Relaxed point defects in C9Hf12Al4 (P-31m)

Each is one defect in a periodic cell, named by the atoms that it adds and removes. Nearby atoms may have rearranged, and its site needn't be the most stable one. Unless it was free, the lattice is the bulk crystal's, which may come from another functional.

One Al vacancy (Al11C27Hf36), relaxed in r2SCAN:
74
Lattice="-8.5425 -4.932 0 8.5425 -4.932 0 17.085 0 12.8993" pbc="T T T"
C -2.846 -8.216 0.001
C -5.695 -6.565 0
C 2.847 -4.932 0
C -5.695 -3.299 0
C -2.846 -1.648 0.001
C 0.004 0 0.003
Hf -0.945 -8.223 1.305
Hf -3.8 -6.562 1.322
Hf 1.895 -6.597 1.297
Hf -6.645 -4.932 1.329
Hf -0.962 -4.932 1.307
Hf 4.751 -4.932 1.283
Hf -3.8 -3.302 1.322
Hf 1.895 -3.267 1.297
Hf -0.945 -1.641 1.305
C 3.791 -6.592 2.743
C 0.94 -4.932 2.729
C 6.64 -4.932 2.74
C 3.791 -3.272 2.743
C 0.939 -8.236 2.777
C -1.909 -6.569 2.761
C -4.732 -4.932 2.792
C -1.909 -3.295 2.761
C 0.939 -1.628 2.777
Hf 2.843 -4.932 3.812
Hf -0.01 -6.572 3.916
Hf 5.695 -6.564 3.917
Hf -0.01 -3.292 3.916
Hf 5.695 -3.3 3.917
Hf 2.844 -8.239 3.995
Hf -2.817 -4.932 3.998
Hf 8.506 -4.932 3.978
Hf 2.844 -1.625 3.995
Al 9.924 -7.572 6.445
Al 7.119 -7.398 6.45
Al 2.847 -4.932 6.45
Al 10.101 -4.932 6.403
Al 16.734 -4.932 6.436
Al 7.119 -2.466 6.45
Al 9.924 -2.292 6.445
Al 4.314 -7.224 6.454
Al 6.046 -4.932 6.463
Al 12.679 -4.932 6.497
Al 4.314 -2.64 6.454
Hf 11.394 -6.557 8.904
Hf 8.512 -4.932 8.901
Hf 14.274 -4.932 8.921
Hf 11.394 -3.307 8.904
Hf 14.248 -8.224 8.983
Hf 17.085 -6.564 8.982
Hf 17.085 -3.3 8.982
Hf 14.248 -1.64 8.983
Hf 19.937 -4.932 9.088
C 16.146 -8.227 10.138
C 13.299 -6.56 10.123
C 10.427 -4.932 10.108
C 13.299 -3.304 10.123
C 16.146 -1.637 10.138
C 18.989 -6.592 10.156
C 16.139 -4.932 10.16
C 21.84 -4.932 10.17
C 18.989 -3.272 10.156
Hf 18.038 -8.234 11.577
Hf 15.183 -6.573 11.594
Hf 20.885 -6.597 11.602
Hf 12.34 -4.932 11.57
Hf 18.029 -4.932 11.616
Hf 23.742 -4.932 11.593
Hf 15.183 -3.291 11.594
Hf 20.885 -3.267 11.602
Hf 18.038 -1.63 11.577
C 17.083 -6.58 12.898
C 14.233 -4.932 12.896
C 17.083 -3.284 12.898
